Relaxed point defects in KNbTeO6 (P41)

Each is one defect in a periodic cell, named by the atoms that it adds and removes. Nearby atoms may have rearranged, and its site needn't be the most stable one. Unless it was free, the lattice is the bulk crystal's, which may come from another functional.

One O vacancy (K8Nb8O47Te8), relaxed in r2SCAN:
71
Lattice="7.2801 7.2801 0 0 14.5601 0 14.5601 14.5601 10.3081" pbc="T T T"
Te 3.61 9.099 0
Nb 7.298 9.055 0.083
Te 3.705 16.39 0.068
O 1.828 9.245 0.63
O 1.803 2.008 0.708
O 6.5 15.112 1.135
O 3.977 10.634 1.193
O 4.028 18.132 1.193
O 3.986 7.791 1.315
O 6.718 10.618 1.255
O 6.772 17.831 1.329
O 6.8 7.806 1.416
K 8.974 12.203 1.739
K 8.92 19.472 1.657
O 5.329 12.812 1.848
O 5.474 5.531 1.959
Te 5.372 11.008 2.515
Te 5.375 18.286 2.555
Nb 5.402 7.364 2.682
Nb 5.597 14.589 2.71
O 5.119 16.452 3.086
O 5.285 9.255 3.254
O 11.156 18.675 3.725
O 11.182 11.334 3.836
O 6.73 11.467 3.758
O 11.234 21.425 3.759
O 11.242 14.079 3.932
O 6.938 14.259 3.853
O 6.698 18.577 3.865
O 6.702 6.9 4.017
K 9.484 16.286 4.242
K 9.467 23.538 4.314
O 9.03 20.02 4.404
O 9.059 12.652 4.514
Te 10.81 20.068 5.054
Te 10.841 12.701 5.188
Nb 14.475 27.319 5.233
Nb 14.501 19.961 5.261
O 12.608 20.052 5.69
O 12.609 27.135 5.876
O 10.537 18.559 6.303
O 10.403 21.441 6.277
O 10.435 11.21 6.421
O 10.477 14.057 6.442
O 15.083 25.822 6.398
O 14.95 18.579 6.484
O 14.955 21.36 6.462
O 14.92 28.58 6.549
K 12.834 24.122 6.728
K 12.846 16.007 6.902
O 16.314 16.381 7.044
O 16.473 23.647 7.023
Te 16.455 25.439 7.656
Te 16.331 18.124 7.777
Nb 16.32 21.801 7.796
Nb 16.41 29.07 7.811
O 16.578 27.213 8.329
O 16.402 19.925 8.392
O 17.902 25.034 8.904
O 15.094 25.118 8.924
O 14.92 17.774 8.971
O 17.767 17.774 9.036
O 14.989 22.313 9.029
O 17.824 29.61 8.963
O 17.77 22.266 9.067
O 15.048 29.54 9.099
K 20.058 26.922 9.276
O 20.038 31.284 9.448
K 19.475 19.99 9.508
O 19.953 23.654 9.667
Nb 14.484 23.776 10.235
